Relaxed structures: P3121 GaPO4(10-12) on I4/mmm Sr4As2O(001)

1 cell of GaPO4(10-12) on 3 of Sr4As2O(001), with [1-210] along [010]; the film is strained by +4.8% and −0.1% in the plane and −0.9% along its normal. The learned potential PET-MAD placed the film on the substrate, for up to three pairs of terminations. DFT then relaxed up to 6 Å on each side of the interface, with the rest of the substrate held and the rest of the film rigid, and the same atoms of each slab alone.

The interface (18 As, 18 Ga, 81 O, 18 P and 36 Sr atoms), relaxed in r2SCAN+rVV10:
171
Lattice="4.8388 0 0 0 14.5165 0 0 0 56" pbc="T T F"
Sr 0.001 0.007 6.552
Sr 0.001 4.846 6.552
Sr 0.001 9.684 6.552
As 2.416 2.415 7.085
As 2.416 7.254 7.085
As 2.416 12.093 7.085
O 0 -0.001 9.156
O 0 4.838 9.156
O 0 9.676 9.156
Sr 2.418 0 9.282
Sr 4.836 2.42 9.284
Sr 2.418 4.838 9.282
Sr 4.836 7.259 9.284
Sr 2.418 9.677 9.282
Sr 4.836 12.098 9.284
As 2.419 2.419 11.541
As 2.419 7.258 11.541
As 2.419 12.097 11.541
Sr 0 0 12.15
Sr 0 4.839 12.15
Sr 0 9.678 12.15
Sr 2.419 2.419 14.652
Sr 2.419 7.258 14.652
Sr 2.419 12.097 14.652
As 0 0 15.262
As 0 4.839 15.262
As 0 9.678 15.262
Sr 2.419 0 17.477
Sr 0 2.419 17.477
O 2.419 2.419 17.477
Sr 2.419 4.839 17.477
Sr 0 7.258 17.477
O 2.419 7.258 17.477
Sr 2.419 9.678 17.477
Sr 0 12.097 17.477
O 2.419 12.097 17.477
As 0 0 19.692
As 0 4.839 19.692
As 0 9.678 19.692
Sr 2.419 2.419 20.301
Sr 2.419 7.258 20.301
Sr 2.419 12.097 20.301
Sr 0 0 22.803
Sr 0 4.839 22.803
Sr 0 9.678 22.803
As 2.419 2.419 23.413
As 2.419 7.258 23.413
As 2.419 12.097 23.413
O 4.826 14.48 25.258
Sr 2.458 4.791 25.431
O 0.042 4.884 25.446
Sr 0.023 2.373 25.549
Sr 2.373 9.725 25.549
Sr 2.404 0.08 25.683
Sr 4.824 7.226 25.659
O 4.787 9.647 25.752
Sr 4.802 12.177 25.773
As 2.49 2.673 27.454
As 2.36 11.865 27.909
As 2.27 7.301 28.141
Sr 0.261 4.52 28.384
Sr 4.702 9.532 28.413
Sr 2.969 0.893 29.645
O 0.376 0.141 29.796
Ga 1.803 11.68 30.182
O 4.444 3.004 30.348
O 3.922 5.496 30.428
Ga 2.834 7.116 30.528
O 0.079 10.825 30.52
O 2.14 3.831 30.942
O 4.083 8.543 31.012
P 3.636 4.125 31.08
O 1.794 13.237 31.231
P 0.729 14.337 31.23
O 2.606 10.533 31.423
P 4.042 10.017 31.522
O 1.411 1.094 31.85
O 4.333 13.939 32.042
Ga 0.923 2.907 32.051
O 1.96 6.611 32.144
O 4.308 4.058 32.462
O 4.514 10.215 32.953
O 1.959 3.31 33.513
P 1.487 6.913 33.58
O 3.88 1.562 33.712
O 0.008 6.546 33.791
O 1.758 8.414 33.834
Ga 3.848 14.23 33.782
O 2.204 13.481 33.934
P 2.982 2.633 34.405
Ga 0.698 9.766 34.399
O 2.229 6.096 34.658
O 3.929 3.671 35.017
O 1.62 11.246 35.013
O 4.827 13.22 34.975
Ga 3.88 5.511 35.052
P 1.465 12.778 35.077
O 2.161 1.862 35.432
O 4.462 9.046 35.7
O 2.038 13.26 36.411
O 4.579 5.935 36.675
P 3.887 9.536 37.029
Ga 1.459 2.289 37.054
O 1.509 4.129 37.094
O 2.421 9.078 37.085
O 4.041 11.069 37.089
O 4.615 1.6 37.217
P 0.623 5.229 37.71
Ga 3.064 12.484 37.71
O 4.613 8.854 38.201
O 2.419 1.382 38.332
O 1.509 6.33 38.326
O 4.039 13.905 38.323
P 3.884 0.92 38.387
Ga 1.46 8.169 38.362
O 4.58 4.52 38.742
O 2.043 11.705 39.01
O 4.457 1.402 39.721
O 2.16 8.593 39.985
P 1.467 12.194 40.339
Ga 3.879 4.948 40.364
O 3.928 6.787 40.404
O 0.002 11.737 40.395
O 1.622 13.728 40.399
O 2.196 4.259 40.527
Ga 0.645 0.626 41.02
P 3.042 7.888 41.02
O 2.193 11.513 41.511
O 1.62 2.047 41.633
O 0 4.04 41.642
O 3.929 8.989 41.636
P 1.465 3.578 41.697
Ga 3.88 10.828 41.672
O 2.161 7.179 42.052
O 4.462 14.363 42.319
O 2.038 4.061 43.03
O 4.579 11.252 43.295
P 3.887 0.337 43.649
O 4.041 1.87 43.709
Ga 1.459 7.607 43.674
O 1.509 9.446 43.714
O 2.421 14.396 43.705
O 4.58 6.864 43.816
Ga 3.003 3.218 44.303
P 0.622 10.56 44.356
O 4.671 14.247 44.835
O 3.976 4.65 44.908
O 1.551 11.662 44.914
P 3.879 6.171 44.989
O 2.346 6.591 45.044
Ga 1.501 13.476 45.028
O 4.608 9.882 45.396
O 1.825 2.476 45.489
O 4.47 6.632 46.314
O 2.441 14.009 46.542
O 4.541 2.368 46.817
P 1.172 2.84 46.844
O 2.386 9.329 46.908
Ga 1.274 6.169 46.954
O 1.272 4.354 47.075
Ga 4.005 10.146 47.146
O 3.972 12.001 47.128
Ga 3.368 1.04 47.397
P 3.003 12.99 47.804
O 1.952 2.096 47.932
O 0.231 9.065 48.129
O 1.917 7.208 48.189
P 1.75 8.825 48.259
O 3.874 14.166 48.422
O 1.872 12.459 48.548
O 2.462 9.332 49.435

The strained slab of P3121 GaPO4(10-12) alone (18 Ga, 72 O and 18 P atoms), relaxed in r2SCAN+rVV10:
108
Lattice="4.8388 0 0 0 14.5165 0 0 0 33.6" pbc="T T F"
O 0.277 3.534 7.081
O 4.26 0.601 7.208
O 1.494 13.523 7.432
O 4.377 5.928 7.697
O 2.724 4.078 7.836
O 4.388 11.064 7.889
P 0.547 0.146 8.007
P 4.207 4.351 7.966
Ga 0.969 12.111 8.409
Ga 1.421 3.052 8.649
O 1.43 1.189 8.713
O 3.719 8.804 8.721
Ga 3.758 7.008 8.938
P 3.606 10.315 8.969
O 2.135 10.777 8.986
O 4.827 13.631 9.264
O 4.769 4.103 9.39
O 2.083 6.548 9.52
O 4.234 10.661 10.337
O 2.182 3.221 10.4
O 4.775 6.63 10.799
P 1.486 6.999 10.846
Ga 3.916 14.176 10.781
O 3.983 1.466 10.911
O 1.607 8.516 10.938
O 2.25 13.4 10.976
P 3.036 2.573 11.443
Ga 0.579 9.919 11.508
O 2.167 6.28 12.013
O 3.927 3.683 12.098
Ga 3.879 5.523 12.133
O 1.619 11.258 12.094
O 0 13.223 12.081
P 1.463 12.79 12.159
O 2.16 1.873 12.513
O 4.461 9.058 12.781
O 2.036 13.272 13.492
O 4.578 5.947 13.757
Ga 1.458 2.301 14.135
P 3.886 9.548 14.111
O 1.508 4.141 14.175
O 2.42 9.09 14.166
O 4.04 11.081 14.171
O 4.614 1.612 14.298
P 0.621 5.241 14.791
Ga 3.063 12.496 14.791
O 4.612 8.866 15.283
O 2.418 1.393 15.413
O 1.508 6.342 15.408
Ga 1.459 8.181 15.443
O 4.038 13.917 15.404
P 3.883 0.932 15.469
O 4.579 4.532 15.823
O 2.042 11.717 16.091
O 4.456 1.414 16.802
O 2.159 8.605 17.066
Ga 3.877 4.96 17.445
P 1.466 12.206 17.421
O 3.927 6.799 17.485
O 0.001 11.749 17.476
O 1.62 13.74 17.481
O 2.194 4.271 17.608
Ga 0.643 0.638 18.101
P 3.041 7.9 18.101
O 2.192 11.525 18.593
O 1.619 2.059 18.714
O 4.837 4.052 18.723
O 3.927 9.001 18.718
P 1.463 3.59 18.779
Ga 3.879 10.84 18.753
O 2.16 7.191 19.133
O 4.461 14.375 19.401
O 2.036 4.072 20.112
O 4.578 11.264 20.376
P 3.886 0.348 20.73
O 4.04 1.882 20.791
Ga 1.458 7.619 20.755
O 1.508 9.458 20.795
O 2.42 14.407 20.786
O 4.579 6.876 20.897
Ga 3.002 3.23 21.385
P 0.62 10.572 21.437
O 4.67 14.259 21.916
O 3.975 4.662 21.99
O 1.549 11.673 21.996
P 3.877 6.183 22.071
O 2.345 6.603 22.126
Ga 1.5 13.488 22.11
O 4.607 9.894 22.477
O 1.823 2.488 22.57
O 4.469 6.644 23.395
O 2.44 14.021 23.623
O 4.54 2.38 23.898
P 1.171 2.852 23.925
Ga 1.272 6.181 24.035
O 2.385 9.341 23.99
O 1.27 4.366 24.156
Ga 4.003 10.158 24.227
O 3.971 12.013 24.209
Ga 3.367 1.052 24.479
P 3.002 13.002 24.885
O 1.951 2.107 25.013
O 0.23 9.077 25.21
O 1.916 7.22 25.27
P 1.749 8.836 25.34
O 3.873 14.178 25.503
O 1.87 12.471 25.629
O 2.461 9.344 26.517
